Relaxed crystal structures

CuGeSiP3 (Cm), relaxed in r2SCAN:
{"group": "Cm", "cell": {"a": 12.36, "b": 3.73, "c": 5.319, "beta": 115.37}, "sites": [["Cu", "2a", 0, 0, 0], ["Ge", "2a", 0.3354, 0, 0.3246], ["Si", "2a", 0.6616, 0, 0.6485], ["P", "2a", 0.1611, 0, 0.9029], ["P", "2a", 0.5031, 0, 0.2412], ["P", "2a", 0.8335, 0, 0.5943]]}

CuGeSiP3 (Cm), relaxed in PBEsol:
{"group": "Cm", "cell": {"a": 12.322, "b": 3.728, "c": 5.29, "beta": 115.3}, "sites": [["Cu", "2a", 0, 0, 0], ["Ge", "2a", 0.3351, 0, 0.3227], ["Si", "2a", 0.6616, 0, 0.6473], ["P", "2a", 0.1598, 0, 0.9007], ["P", "2a", 0.503, 0, 0.2362], ["P", "2a", 0.8344, 0, 0.5952]]}

TbTiP (P4/nmm), relaxed in r2SCAN:
{"group": "P4/nmm", "origin": 2, "cell": {"a": 3.873, "c": 7.601}, "sites": [["Tb", "2c", 0.25, 0.25, 0.3528], ["Ti", "2a", 0.75, 0.25, 0], ["P", "2c", 0.25, 0.25, 0.7688]]}

Tb (Fm-3m), relaxed in r2SCAN:
{"group": "Fm-3m", "cell": {"a": 5.034}, "sites": [["Tb", "4a", 0, 0, 0]]}

ScTiP (Pnma), relaxed in r2SCAN:
{"group": "Pnma", "cell": {"a": 6.79, "b": 3.655, "c": 8.059}, "sites": [["Sc", "4c", 0.0427, 0.25, 0.6646], ["Ti", "4c", 0.1284, 0.25, 0.0559], ["P", "4c", 0.7545, 0.25, 0.1397]]}

Ba2PaP3 (C2/m), relaxed in r2SCAN:
{"group": "C2/m", "cell": {"a": 7.544, "b": 13.045, "c": 7.761, "beta": 109.04}, "sites": [["Ba", "2a", 0, 0, 0], ["Ba", "2d", 0, 0.5, 0.5], ["Ba", "4g", 0, 0.3397, 0], ["Pa", "4h", 0, 0.1675, 0.5], ["P", "4i", 0.196, 0, 0.7046], ["P", "8j", 0.2434, 0.1865, 0.2925]]}

Sc (Fm-3m), relaxed in r2SCAN:
{"group": "Fm-3m", "cell": {"a": 4.673}, "sites": [["Sc", "4a", 0, 0, 0]]}
